Relaxed structures: amorphous SiO2/HfO2 with an oxide layer of 75% Ag and 25% Eu

Each slab has the added oxide between SiO2 below and HfO2 above. Learned potentials melted, quenched and relaxed it. DFT then relaxed only its middle, for up to 12 steps.

A slab (Ag6Eu2Hf24O102Si24), relaxed in r2SCAN:
158
Lattice="10.5 0 0 0 10.5 0 0 0 28" pbc="T T F"
O 3.835 1.949 5.361
O 5.42 7.312 5.36
O 4.566 9.791 5.443
O 7.179 9.641 5.521
O 4.214 4.76 5.608
O 2.009 0.063 5.795
O 2.869 7.014 5.899
O 0.617 8.298 5.852
Si 5.799 8.831 5.926
O 9.753 10.49 5.853
Si 3.579 0.453 6.004
O 0.619 5.64 5.987
Si 4.319 6.324 6.103
O 7.817 1.751 6.21
Si 3.627 3.347 6.207
Si 8.202 0.136 6.333
Si 0.658 9.84 6.349
O 2.006 3.444 6.385
Si 1.352 7.005 6.447
O 9.778 3.491 6.495
Si 0.667 4.243 6.817
Si 8.435 2.931 7.195
O 5.976 8.555 7.519
O 3.978 0.544 7.582
O 4.425 3.103 7.603
O 7.401 4.099 7.718
O 4.625 6.351 7.706
O 8.092 10.269 7.928
O 0.725 9.852 7.958
O 1.272 7.04 8.081
Si 4.677 1.736 8.441
O 0.771 4.534 8.416
Si 5.634 7.336 8.532
O 8.822 2.155 8.562
O 6.238 1.427 8.765
Si 7.788 0.97 8.976
O 6.863 6.361 8.982
Si 7.275 4.809 9.198
Si 1.319 5.86 9.191
Si 1.217 9.7 9.565
O 3.988 2.119 9.841
O 2.828 5.91 9.79
O 4.749 7.86 9.765
O 8.734 4.825 9.851
O 2.26 0.366 9.984
O 2.127 8.406 10.094
O 6.279 4.028 10.214
Si 3.335 7.354 10.393
O 10.374 9.905 10.443
O 0.363 6.096 10.453
O 7.655 0.657 10.578
Si 3.493 0.956 10.847
O 4.863 0.026 11.035
Si 9.611 5.287 11.127
Ag 10.014 1.514 11.221
Ag 9.534 8.269 11.474
Si 6.311 0.583 11.597
Si 6.079 3.766 11.827
O 10.101 3.95 11.926
O 3.694 7.083 11.949
O 5.859 2.11 12.11
Ag 1.517 3.088 12.121
O 4.625 4.523 12.203
O 8.935 6.315 12.174
O 2.997 1.552 12.25
O 7.313 4.141 12.727
O 6.872 10.132 12.758
Si 4.181 5.923 12.965
Ag 9.155 0.611 13.831
O 5.5 6.334 13.842
O 2.936 5.838 14.038
Eu 9.127 4.543 14.058
Eu 4.141 1.875 14.166
O 0.291 6.094 14.233
Ag 9.258 7.758 14.235
O 10.184 2.531 14.54
O 4.546 10.321 14.527
O 2.294 3.26 14.637
Hf 6.332 9.708 14.695
O 4.872 3.972 14.884
Si 1.675 6.497 14.888
O 7.296 0.853 15.136
Si 5.803 5.312 15.101
Si 1.093 2.353 15.29
O 7.413 8.075 15.289
O 1.653 0.817 15.44
O 7.324 4.899 15.399
O 1.808 8.047 15.353
Ag 0.112 9.589 15.966
Hf 3.374 4.274 16.294
O 2 5.845 16.428
O 4.902 5.899 16.367
O 3.868 2.308 16.677
O 9.782 4.73 16.748
O 1.294 2.83 16.864
O 6.118 9.72 16.886
O 6.486 2.748 17.029
Hf 7.545 0.934 17.15
O 8.829 9.928 17.163
Hf 7.841 8.133 17.266
O 3.12 9.631 17.343
Hf 2.483 1.004 17.436
Hf 7.947 4.228 17.419
O 9.622 7.405 17.408
Hf 2.486 7.768 17.354
O 8.949 2.271 17.566
O 7.229 6.161 17.584
O 4.06 4.408 18.198
O 4.155 7.635 18.383
Hf 5.136 2.652 18.504
Hf 10.417 5.923 18.456
Hf 5.463 6.069 18.476
Hf 4.973 9.626 18.546
Hf 0.047 2.908 18.56
O 3.988 0.955 18.805
O 1.338 7.547 18.847
O 6.489 0.857 18.916
O 1.175 1.181 18.887
O 6.539 8.101 18.942
O 6.449 4.287 19.019
O 1.278 4.465 18.957
O 9.131 4.469 19.091
O 0.06 2.655 20.608
O 5.306 2.671 20.607
O 0.064 6.158 20.609
O 5.309 6.161 20.607
O 0.057 9.664 20.602
O 5.307 9.658 20.6
O 2.584 2.665 20.806
O 7.834 2.664 20.801
O 2.587 6.162 20.802
O 7.839 6.159 20.796
O 2.584 9.663 20.795
O 7.831 9.66 20.806
Hf 1.469 0.912 21.088
Hf 6.722 0.913 21.088
Hf 1.471 4.413 21.094
Hf 6.718 4.413 21.091
Hf 1.471 7.913 21.086
Hf 6.72 7.908 21.088
Hf 4.055 2.664 22.192
Hf 9.305 2.66 22.19
Hf 4.056 6.163 22.192
Hf 9.304 6.158 22.189
Hf 4.055 9.662 22.183
Hf 9.307 9.659 22.187
O 0.098 0.908 22.562
O 2.908 0.911 22.614
O 5.347 0.914 22.555
O 8.158 0.913 22.615
O 0.098 4.408 22.564
O 2.908 4.416 22.623
O 5.349 4.415 22.566
O 8.157 4.413 22.618
O 0.099 7.915 22.556
O 2.908 7.916 22.613
O 5.349 7.913 22.559
O 8.158 7.905 22.615

A slab (Ag6Eu2Hf24O102Si24), relaxed in r2SCAN:
158
Lattice="10.5 0 0 0 10.5 0 0 0 29" pbc="T T F"
O 3.696 0.195 5.414
O 1.957 2.213 5.451
O 0.95 10.071 5.5
O 6.264 9.827 5.614
O 7.103 7.134 5.787
O 8.821 9.131 5.797
Si 2.177 0.62 5.874
O 6.562 4.452 5.882
O 9.173 5.46 5.878
O 1.336 4.87 5.968
O 0.394 7.495 6.129
O 3.919 3.954 6.226
Si 7.304 8.705 6.242
Si 5.102 0.3 6.27
Si 2.313 3.588 6.318
Si 7.601 5.665 6.324
Si 10.387 9.056 6.285
O 5.554 1.892 6.39
Si 0.138 5.901 6.478
Si 5.445 3.518 6.684
O 2.238 0.575 7.482
O 10.259 9.547 7.827
O 4.855 10.169 7.754
O 2.057 3.175 7.865
O 7.612 5.646 7.947
O 6.982 8.707 7.855
O 0.058 5.784 8.093
O 5.776 3.847 8.274
Si 1.889 1.726 8.55
Si 5.565 8.991 8.62
O 4.657 7.613 8.66
O 0.335 1.472 8.946
O 2.109 6.982 8.956
Si 6.919 4.729 9.078
Si 10.296 10.442 9.156
Si 0.905 6.006 9.423
O 2.978 1.589 9.703
O 8.018 3.761 9.78
Si 3.488 7.267 9.752
O 8.883 0.068 9.928
O 1.542 4.666 10.115
O 5.819 9.496 10.122
O 0.885 9.711 10.138
O 6.371 5.721 10.253
O 3.75 5.893 10.633
O 10.494 6.704 10.574
O 3.219 8.625 10.636
Si 3.349 1.64 11.258
Si 8.41 3.601 11.349
Si 2.691 4.784 11.277
Si 1.939 9.407 11.318
Si 8.677 0.478 11.504
O 4.833 1.076 11.522
O 8.814 2.102 11.645
Si 5.717 10.198 11.573
O 3.17 3.235 11.671
O 9.713 4.515 11.789
Si 6.83 5.833 11.812
O 2.389 0.433 11.921
Si 9.768 6.174 11.921
O 8.225 6.675 11.898
O 7.187 0.157 11.991
O 7.187 4.274 12.222
O 9.751 10.274 12.433
O 1.433 8.443 12.508
O 2.076 5.516 12.573
O 5.245 9.17 12.71
O 5.864 6.532 12.879
O 10.486 6.593 13.301
Si 1.858 7.024 13.328
Ag 0.735 1.218 13.372
O 3.483 7.416 13.382
Si 5.009 7.816 13.585
Ag 9.95 3.508 13.91
Ag 9.202 9.069 14.049
O 1.684 6.856 14.965
O 8.957 2.107 15.116
O 5.547 7.875 15.094
O 8.88 5.031 15.286
Ag 3.543 5.529 15.308
Ag 7.396 0.524 15.448
Eu 6.815 5.909 15.53
O 5.319 4.286 15.63
Hf 10.363 6.299 15.676
O 8.972 7.785 15.684
Ag 10.18 0.542 15.755
O 0.457 4.759 17.039
Eu 8.893 3.345 17.181
O 6.859 2.029 17.303
O 0.198 9.727 17.336
O 7.072 9.749 17.274
O 3.566 2.15 17.446
O 7.069 4.65 17.391
O 3.605 9.826 17.387
O 0.357 2.079 17.486
Hf 5.311 3.492 17.524
O 3.472 4.631 17.487
O 7.018 7.238 17.46
O 0.198 7.268 17.464
O 3.601 7.353 17.482
Hf 5.314 8.63 17.741
Hf 8.796 8.583 17.672
Hf 1.918 3.384 17.889
Hf 1.949 8.689 17.862
Hf 3.669 0.787 18.935
Hf 7.091 0.822 18.906
Hf 0.077 0.755 18.984
O 8.972 4.897 19.005
Hf 0.14 5.933 19.014
Hf 7.149 5.902 18.997
Hf 3.617 5.99 18.987
O 8.852 10.115 19.007
O 5.345 4.871 19.116
O 5.392 10.101 19.124
O 1.869 10.137 19.215
O 8.842 2.075 19.34
O 1.806 4.831 19.325
O 5.354 2.128 19.399
O 1.872 7.408 19.428
O 5.343 7.415 19.402
O 8.856 7.415 19.356
O 1.912 2.134 19.477
O 0.109 0.99 21.069
O 3.605 0.991 21.068
O 7.11 0.991 21.068
O 0.11 6.24 21.067
O 3.613 6.241 21.068
O 7.115 6.241 21.065
O 0.113 3.518 21.266
O 3.614 3.518 21.268
O 7.116 3.519 21.265
O 0.113 8.768 21.262
O 3.613 8.77 21.262
O 7.111 8.768 21.26
Hf 1.863 7.657 21.55
Hf 5.362 7.657 21.548
Hf 8.862 7.656 21.547
Hf 1.862 2.406 21.554
Hf 5.365 2.408 21.553
Hf 8.863 2.406 21.554
Hf 0.113 4.992 22.654
Hf 3.614 4.992 22.655
Hf 7.116 4.996 22.652
Hf 0.111 10.243 22.653
Hf 3.611 10.244 22.653
Hf 7.111 10.241 22.652
O 1.86 1.038 23.027
O 5.359 1.039 23.024
O 8.861 1.039 23.029
O 1.864 6.288 23.023
O 5.365 6.289 23.022
O 8.863 6.292 23.025
O 1.862 3.846 23.082
O 5.366 3.849 23.079
O 8.864 3.849 23.079
O 1.862 9.097 23.075
O 5.362 9.097 23.076
O 8.86 9.098 23.072

A slab (Ag6Eu2Hf24O102Si24), relaxed in r2SCAN:
158
Lattice="10.5 0 0 0 10.5 0 0 0 29" pbc="T T F"
O 8.274 3.358 5.376
O 6.327 1.685 5.457
O 5.627 4.313 5.691
O 10.084 5.055 5.785
O 4.597 10.316 5.817
O 1.891 0.118 5.916
Si 6.782 3.162 5.947
O 0.167 2.249 6.09
Si 9.652 3.538 6.231
O 1.067 7.062 6.238
O 9.786 10.264 6.217
O 9.02 7.674 6.257
O 7.184 9.766 6.319
Si 5.993 0.391 6.385
O 3.303 5.57 6.532
O 3.271 8.268 6.457
Si 3.222 9.884 6.537
Si 0.534 0.724 6.619
Si 10.114 6.482 6.595
Si 8.67 9.215 6.747
Si 2.508 6.942 6.949
Si 4.653 4.762 6.957
O 6.888 3.154 7.576
O 4.352 3.371 7.793
O 9.363 3.619 7.815
O 5.704 0.952 7.909
O 5.41 5.811 7.922
O 3.261 10.345 8.089
O 0.81 0.624 8.249
O 9.987 6.098 8.187
Si 5.638 2.513 8.382
O 8.748 9.251 8.369
O 2.224 7.022 8.542
Si 9.175 4.836 8.853
O 6.569 7.898 8.867
Si 2.168 0.381 9.139
O 7.698 5.417 9.117
Si 6.348 6.304 9.122
Si 7.722 8.889 9.605
O 1.822 9.385 9.911
O 5.714 2.753 9.96
Si 2.043 7.76 9.982
O 2.439 1.506 10.219
O 7.215 10.243 10.232
O 9.88 4.623 10.275
O 5.51 6.271 10.501
O 0.898 6.825 10.657
O 8.444 7.998 10.856
O 3.264 7.476 11.008
Ag 8.469 1.144 11.095
Si 0.202 5.549 11.333
Si 5.399 2.651 11.531
Si 4.738 7.246 11.551
Si 2.759 1.576 11.818
O 5.32 8.76 11.839
O 3.827 2.794 11.923
O 5.843 1.163 12.021
O 1.015 4.402 12.153
O 3.476 0.183 12.258
O 6.132 3.849 12.315
Si 8.522 7.257 12.294
O 9.39 2.607 12.373
O 7.306 6.219 12.395
O 9.783 6.255 12.461
Si 5.061 10.262 12.457
O 1.457 1.904 12.71
Si 0.32 3.115 12.908
O 4.828 6.266 12.896
Si 6.174 5.306 13.047
O 8.563 8.137 13.665
Ag 8.866 1.081 13.867
O 5.454 10.177 14.005
O 0.134 3.471 14.508
O 6.559 4.984 14.591
Ag 5.837 2.05 14.72
Ag 2.014 2.696 15.227
Si 8.868 8.48 15.238
O 9.262 10.042 15.274
Eu 8.628 4.412 15.607
Ag 5.172 6.166 15.691
O 3.833 1.848 15.905
O 10.002 7.561 16.022
Eu 5.53 9.381 15.953
Ag 0.569 0.313 16.07
O 7.592 2.57 16.061
O 7.444 8.195 16.071
O 3.952 7.79 16.224
O 7.739 5.612 17.366
O 5.824 0.556 17.522
O 9.613 3.888 17.62
O 1.8 1.099 17.758
Hf 3.721 2.187 17.784
O 2.009 9.01 17.803
Hf 7.16 2.065 17.916
O 5.46 3.304 17.926
O 2.159 3.573 17.926
Hf 0.259 7.897 17.909
O 9.038 9.062 17.97
O 9.117 1.359 18.059
Hf 3.541 7.642 18.127
O 5.619 8.382 18.149
Hf 7.584 7.513 18.177
Hf 0.335 2.415 18.359
O 1.73 6.508 18.389
O 4.093 5.89 18.946
O 9.511 6.73 18.928
Hf 8.841 4.917 19.2
O 3.877 0.761 19.264
Hf 5.628 4.682 19.43
Hf 2.267 4.853 19.412
Hf 5.622 10.037 19.396
Hf 2.017 10.285 19.417
Hf 9.049 10.354 19.484
O 7.207 0.799 19.62
O 7.044 6.088 19.635
O 7.385 3.478 19.677
O 0.361 1.01 19.842
O 0.343 3.875 19.846
O 0.37 8.935 19.818
O 3.827 3.586 19.939
O 3.718 8.806 19.853
O 7.393 8.821 19.901
O 2.072 4.754 21.518
O 5.573 4.758 21.519
O 9.064 4.759 21.52
O 2.072 10.003 21.513
O 5.573 10.007 21.515
O 9.063 10.008 21.514
O 2.075 2.228 21.709
O 5.577 2.23 21.714
O 9.074 2.231 21.712
O 2.074 7.477 21.711
O 5.574 7.48 21.715
O 9.073 7.48 21.712
Hf 0.325 3.343 22
Hf 3.825 3.344 22
Hf 7.324 3.348 22.003
Hf 0.325 8.592 21.996
Hf 3.826 8.592 21.997
Hf 7.324 8.597 22
Hf 2.075 0.756 23.096
Hf 5.575 0.757 23.1
Hf 9.073 0.758 23.098
Hf 2.075 6.007 23.1
Hf 5.575 6.008 23.104
Hf 9.073 6.009 23.103
O 0.326 1.903 23.525
O 3.824 1.903 23.526
O 7.326 1.905 23.526
O 0.323 4.713 23.471
O 3.824 4.712 23.474
O 7.322 4.715 23.482
O 0.325 7.155 23.526
O 3.824 7.155 23.528
O 7.326 7.156 23.529
O 0.322 9.962 23.466
O 3.824 9.962 23.468
O 7.323 9.964 23.476

A slab (Ag6Eu2Hf24O102Si24), relaxed in r2SCAN:
158
Lattice="10.5 0 0 0 10.5 0 0 0 29" pbc="T T F"
O 10.432 10.447 5.271
O 2.629 0.649 5.372
O 0.204 5.222 5.369
O 7.85 9.579 5.394
O 0.784 2.546 5.55
O 2.8 4.302 5.489
O 5.471 4.987 5.601
O 8.093 5.905 5.56
O 9.876 7.841 5.723
O 6.049 7.687 5.753
O 5.212 10.276 5.768
Si 1.084 0.961 5.853
Si 1.238 4.073 5.95
Si 9.383 9.387 5.964
O 4.524 2.376 6.084
Si 6.55 6.152 6.067
Si 9.622 6.257 6.07
Si 4.026 0.804 6.24
Si 4.257 4.004 6.184
Si 6.425 9.243 6.152
O 1.032 0.646 7.44
O 1.184 4.244 7.562
O 9.28 9.691 7.569
O 4.113 4.438 7.741
O 6.723 6.075 7.662
O 9.85 6.064 7.688
O 3.598 0.367 7.774
O 6.734 9.429 7.754
Si 8.024 10.09 8.518
Si 2.177 0.593 8.563
O 7.815 1.216 8.608
Si 0.467 5.274 8.582
O 5.628 2.714 8.888
Si 6.315 6.44 9.137
Si 4.732 3.986 9.166
O 1.501 6.186 9.445
O 5.157 7.517 9.532
O 1.939 1.898 9.551
Si 6.985 2.226 9.573
O 2.145 9.812 9.638
O 10.073 4.536 9.733
O 5.682 5.109 9.79
O 7.844 3.53 9.86
O 7.686 6.832 9.893
O 8.397 9.484 9.96
O 3.773 3.495 10.316
Ag 0.211 8.31 10.613
O 4.27 0.337 10.735
Si 2.383 2.9 10.799
Si 9.009 4.042 10.837
O 6.623 1.541 10.979
Si 3.062 9.796 11.025
Si 1.886 5.846 11.075
O 3.512 6.021 11.149
Si 4.641 7.159 11.07
O 1.565 4.238 11.198
Si 7.619 6.683 11.514
O 3.799 8.461 11.543
Si 8.034 9.502 11.558
Si 5.578 0.539 11.703
O 9.393 2.795 11.808
O 8.417 5.285 11.784
O 6.45 9.653 11.756
O 6.027 6.785 11.9
O 1.057 6.793 12.066
O 8.419 7.993 12.118
O 8.994 0.118 12.175
O 2.506 2.103 12.181
O 2.036 10.113 12.255
Si 9.307 1.578 12.922
O 5.117 0.947 13.127
Si 1.884 0.982 13.158
O 0.331 1.312 13.417
Ag 7.469 4.269 13.833
Ag 0.023 8.664 14.025
Ag 2.696 7.577 14.06
O 8.312 1.708 14.153
O 5.492 3.441 14.17
O 2.623 5.225 14.217
O 2.585 0.937 14.587
O 9.554 4.317 14.657
O 4.931 6.794 14.672
Hf 4.68 1.649 14.926
Hf 0.766 5.21 14.973
Hf 4.457 4.869 15.137
Ag 7.965 10.254 15.172
O 4.422 9.944 15.33
O 3.451 3.118 15.568
O 0.542 7.033 15.632
Ag 0.67 1.736 15.954
Hf 5.206 8.203 15.966
O 7.153 8.473 16.001
O 0.951 9.601 16.078
O 6.053 1.472 16.36
Eu 7.978 2.931 16.354
O 6.349 4.611 16.5
Hf 2.784 10.12 16.586
O 1.216 4.319 16.669
O 3.067 8.07 16.718
O 9.304 1.149 16.919
O 3.841 5.118 17.154
O 3.438 1.352 17.317
Hf 2.964 3.315 17.516
Hf 0.685 8.052 17.517
O 5.311 7.149 17.739
O 9.136 3.772 17.943
O 9.783 6.591 17.895
Eu 7.878 7.844 18.01
O 4.596 9.75 18.022
Hf 5.592 5.059 18.234
O 9.666 9.241 18.243
Hf 5.51 1.185 18.314
Hf 0.11 4.796 18.356
O 4.789 3.102 18.519
O 7.367 1.895 18.647
O 1.978 9.421 18.646
Hf 8.954 0.61 18.701
Hf 3.693 8.087 18.696
O 1.783 6.578 18.753
O 1.489 3.035 18.876
O 7.192 9.933 18.924
O 7.174 6.075 19.084
O 5.193 8.179 20.252
O 10.465 0.868 20.385
O 0.149 4.697 20.431
O 5.256 4.951 20.396
O 5.467 1.057 20.623
O 2.733 4.561 20.625
O 0.236 8.007 20.625
O 2.656 8.023 20.566
O 2.673 0.905 20.712
Hf 1.833 2.769 20.853
O 7.928 4.262 20.915
Hf 1.626 6.223 20.872
Hf 1.544 9.719 20.936
Hf 6.659 9.718 20.859
Hf 6.869 6.088 21.043
O 7.904 8.114 21.086
O 7.979 0.629 21.511
Hf 6.78 2.567 22.001
Hf 4.143 7.996 21.98
Hf 9.507 4.447 22.099
Hf 4.262 4.697 22.134
Hf 9.565 7.789 22.137
Hf 4.195 0.81 22.233
Hf 9.74 1.11 22.232
O 3.419 2.774 22.304
O 0.503 2.773 22.379
O 0.313 6.199 22.441
O 5.491 6.526 22.417
O 5.438 9.533 22.429
O 2.999 6.314 22.47
O 2.888 9.656 22.542
O 8.373 6.139 22.56
O 10.411 9.684 22.585
O 8.59 2.719 22.941
O 5.951 4.052 22.921
O 5.72 1.5 23.241

A slab (Ag6Eu2Hf24O102Si24), relaxed in r2SCAN:
158
Lattice="10.5 0 0 0 10.5 0 0 0 29" pbc="T T F"
O 8.019 7.15 5.384
O 6.321 9.27 5.49
O 5.318 6.712 5.636
O 8.17 0.663 5.84
O 4.869 4.063 5.777
O 5.598 1.404 6.012
O 0.346 6.641 6.032
Si 6.573 7.713 5.963
O 3.066 2.214 6.19
Si 6.651 0.181 6.277
O 2.818 5.676 6.283
O 0.367 1.914 6.428
Si 4.449 5.534 6.377
Si 9.285 6.987 6.423
Si 4.62 2.615 6.51
O 8.524 3.012 6.609
Si 9.27 1.555 6.705
O 1.88 10.378 6.755
Si 1.857 1.486 6.987
Si 1.638 6.504 7.033
O 9.398 8.479 7.075
O 8.886 5.684 7.305
O 2.342 7.92 7.353
O 6.735 7.722 7.582
Si 8.494 4.187 7.722
O 6.513 10.289 7.875
O 9.37 0.597 8.028
O 4.791 5.529 7.972
Si 1.972 9.331 7.988
O 4.869 2.918 8.111
Si 9.541 9.507 8.331
O 7.057 4.287 8.422
O 1.124 5.967 8.5
O 2.27 1.735 8.575
O 9.59 3.572 8.75
Si 6.81 8.898 8.692
Si 5.484 4.293 8.767
O 0.569 9.319 8.825
O 3.149 9.835 8.98
O 8.325 9.041 9.311
Si 2.872 0.755 9.715
O 5.753 8.753 9.871
O 4.33 1.265 10.14
Si 0.872 5.962 10.079
Si 9.852 4.265 10.228
O 9.718 5.928 10.188
O 5.405 4.284 10.415
O 0.973 4.361 10.543
O 1.672 7.053 10.889
O 2.011 0.572 11.028
O 6.624 1.957 11.041
Si 5.208 1.144 11.449
O 8.922 3.734 11.417
Ag 8.583 1.02 11.487
Si 5.427 8.64 11.461
O 10.135 10.118 11.509
Si 5.96 3.382 11.646
O 3.943 8.037 11.61
Ag 8.547 8.749 12.089
O 5.358 10.2 12.069
Si 2.481 7.665 12.165
O 6.561 7.825 12.189
Si 1.053 10.438 12.2
O 4.781 2.45 12.432
O 1.729 8.992 12.703
O 6.855 3.987 12.812
Si 8.513 4.117 12.991
O 2.55 6.536 13.3
O 1.055 0.964 13.395
O 8.652 5.616 13.517
Ag 5.817 6.551 13.68
O 9.271 3.081 13.914
Ag 7.952 1.295 14.317
O 8.761 8.016 14.252
O 4.522 5.13 14.553
Si 2.967 5.616 14.596
O 2.213 4.198 14.681
Eu 0.823 2.431 14.947
Si 8.611 6.562 14.875
Eu 4.477 2.892 15.015
Ag 9.426 9.654 15.114
Ag 1.4 8.562 15.489
O 6.225 1.597 15.564
O 2.871 1.544 15.651
O 9.889 6.176 15.794
O 7.232 6.424 15.783
O 9.931 0.934 15.868
O 2.707 6.619 15.882
O 4.629 2.682 17.314
Hf 6.414 1.287 17.488
O 1.03 2.238 17.512
O 1.402 10.192 17.502
O 4.674 0.035 17.597
Hf 2.916 1.238 17.587
O 8.251 2.222 17.598
O 8.215 4.823 17.64
O 1.227 4.859 17.618
O 7.983 10.255 17.554
O 4.719 5.457 17.692
Hf 9.964 5.974 17.747
Hf 6.698 6.203 17.73
Hf 9.854 0.994 17.825
Hf 2.754 6.23 17.865
O 0.879 7.347 18.229
O 8.53 7.298 18.32
O 6.15 7.986 18.555
O 3.216 7.954 18.774
Hf 4.686 3.821 19.044
Hf 1.146 3.531 19.148
Hf 7.972 9.042 19.071
Hf 1.387 9.057 19.088
Hf 4.705 9.273 19.124
O 2.966 2.581 19.186
O 6.333 2.572 19.169
Hf 8.178 3.531 19.163
O 9.933 2.382 19.444
O 9.936 9.964 19.4
O 9.961 4.96 19.591
O 2.924 5.085 19.59
O 6.49 5.088 19.56
O 6.427 10.325 19.639
O 2.938 10.361 19.609
O 1.19 3.879 21.229
O 4.685 3.88 21.232
O 8.195 3.883 21.231
O 1.185 9.13 21.224
O 4.695 9.131 21.225
O 8.19 9.133 21.224
O 1.194 1.158 21.412
O 4.689 1.159 21.418
O 8.191 1.158 21.418
O 1.191 6.404 21.422
O 4.69 6.407 21.42
O 8.188 6.407 21.42
Hf 2.94 0.041 21.703
Hf 6.44 0.041 21.706
Hf 9.942 0.039 21.704
Hf 2.94 5.288 21.714
Hf 6.439 5.291 21.711
Hf 9.94 5.288 21.714
Hf 1.193 2.623 22.81
Hf 4.689 2.624 22.813
Hf 8.193 2.624 22.811
Hf 1.19 7.874 22.809
Hf 4.691 7.875 22.808
Hf 8.19 7.878 22.809
O 2.94 1.471 23.238
O 6.44 1.477 23.234
O 9.944 1.474 23.231
O 2.936 3.914 23.188
O 6.44 3.917 23.182
O 9.945 3.917 23.189
O 2.942 6.724 23.24
O 6.439 6.728 23.238
O 9.938 6.727 23.237
O 2.938 9.165 23.171
O 6.442 9.17 23.18
O 9.939 9.168 23.179

A slab (Ag6Eu2Hf24O102Si24), relaxed in r2SCAN:
158
Lattice="10.5 0 0 0 10.5 0 0 0 29" pbc="T T F"
O 5.676 0.878 5.232
O 5.989 3.707 5.364
O 4.788 8.552 5.448
O 7.83 5.786 5.64
O 5.156 6.067 5.995
Si 5.959 2.256 6.114
Si 6.423 5.077 6.14
O -0.001 6.681 6.087
O 2.629 6.923 6.127
Si 5.198 10.013 6.051
Si 4.192 7.309 6.354
O 2.158 2.069 6.509
O 1.403 4.589 6.504
Si 8.938 6.659 6.495
O 8.448 8.192 6.488
O 8.978 0.225 6.722
O 7.445 2.252 6.738
O 3.774 10.405 6.72
Si 1.363 6.176 6.827
O 10.113 2.678 7.03
O 6.44 9.789 7.072
O 4.737 2.256 7.214
Si 1.163 3.161 7.19
Si 3.377 1.341 7.304
Si 8.837 1.728 7.335
Si 8.029 9.513 7.28
O 6.666 4.734 7.734
O 8.926 6.031 8.005
O 4.245 7.67 7.952
O 1.363 6.406 8.455
O 6.693 7.176 8.575
O 1.645 3.34 8.746
Si 7.486 5.762 8.688
O 2.813 1.052 8.802
O 8.643 1.626 8.942
O 8.263 9.516 8.891
Si 5.213 7.354 9.192
O 0.323 0.637 9.406
O 4.829 5.768 9.409
Si 1.554 1.768 9.52
Si 9.202 0.26 9.598
Si 1.374 6.378 10.062
O 7.513 5.248 10.228
O 5.111 8.446 10.349
Si 4.13 5.184 10.72
O 1.037 7.858 10.67
O 3.735 3.618 10.819
O 0.368 5.306 10.784
O 2.806 6.1 10.794
O 1.676 2.03 11.107
O 8.924 0.143 11.209
Si 6.893 5.01 11.734
O 7.331 8.54 11.717
Si 5.745 9.046 11.733
O 5.279 5.449 11.828
O 5.704 0.099 12.021
Si 2.733 2.969 11.952
O 6.971 3.465 12.24
Si 0.942 7.999 12.292
Si 8.59 9.4 12.255
Si 0.554 5.039 12.411
Ag 9.591 2.126 12.468
O 10.011 8.7 12.525
O 1.909 4.168 12.649
O 7.557 5.911 12.888
O 4.854 8.228 12.882
O 2.185 8.867 12.925
O 3.519 2.132 13.041
O 0.873 6.544 13.027
O 9.86 4.257 13.113
Eu 5.721 1.897 13.392
O 8.171 9.872 13.742
Si 3.571 8.644 13.814
Ag 5.165 6.081 14.234
Ag 2.087 0.776 14.297
Eu 7.952 4.285 14.406
Ag 7.643 7.652 14.539
O 7.696 2.063 14.617
O 4.035 9.897 14.709
O 10.491 1.347 14.812
O 5.622 3.974 14.765
O 3.243 7.429 14.821
Hf 8.741 0.544 15.228
O 4.796 1.623 15.744
O 3.005 4.769 15.717
O 7.913 5.945 15.928
O 0.249 5.932 15.952
Hf 2.123 6.382 16.087
Ag 1.114 2.357 16.292
Hf 4.425 3.501 16.274
O 7.056 10.464 16.392
Hf 5.011 10.345 16.542
O 9.524 9.895 16.751
Ag 1.111 9.793 16.955
Hf 9.305 5.822 17.222
O 3.188 9.584 17.417
O 2.604 3.015 17.619
O 9.05 3.886 17.715
O 5.484 4.201 17.727
O 5.998 8.706 17.809
O 2.097 6.894 17.988
Hf 7.991 9.668 18.031
O 8.851 7.661 18.098
O 4.839 0.629 18.416
O 8.46 0.976 18.784
Si 3.534 10.278 18.875
O 2.327 0.733 19.334
Hf 8.888 2.785 19.324
O 10.4 5.859 19.337
Hf 2.204 2.657 19.466
Hf 5.615 7.904 19.542
Hf 5.534 4.756 19.559
O 6.995 6.311 19.627
O 4.32 6.4 19.552
Hf 1.61 6.791 19.83
O 0.31 3.141 20.002
Hf 8.896 7.087 20.001
O 3.878 9.09 19.985
O 3.801 3.687 20.123
O 7.266 3.651 20.107
O 7.488 8.812 20.063
O 0.283 8.219 20.176
O 2.039 5.203 21.729
O 5.537 5.207 21.729
O 9.03 5.207 21.73
O 2.038 10.454 21.73
O 5.538 10.457 21.73
O 9.031 10.458 21.731
O 2.043 2.678 21.921
O 5.543 2.68 21.927
O 9.042 2.682 21.927
O 2.043 7.928 21.922
O 5.544 7.931 21.927
O 9.041 7.932 21.927
Hf 0.293 3.794 22.213
Hf 3.792 3.795 22.213
Hf 7.291 3.797 22.216
Hf 0.293 9.044 22.214
Hf 3.794 9.045 22.215
Hf 7.291 9.048 22.218
Hf 2.043 1.208 23.313
Hf 5.543 1.21 23.316
Hf 9.041 1.211 23.316
Hf 2.043 6.457 23.312
Hf 5.543 6.458 23.315
Hf 9.041 6.461 23.315
O 0.295 2.356 23.74
O 3.79 2.357 23.74
O 7.294 2.36 23.742
O 0.289 5.165 23.681
O 3.792 5.164 23.685
O 7.287 5.167 23.688
O 0.295 7.606 23.739
O 3.792 7.606 23.741
O 7.294 7.609 23.742
O 0.289 10.415 23.683
O 3.793 10.415 23.686
O 7.288 10.418 23.691
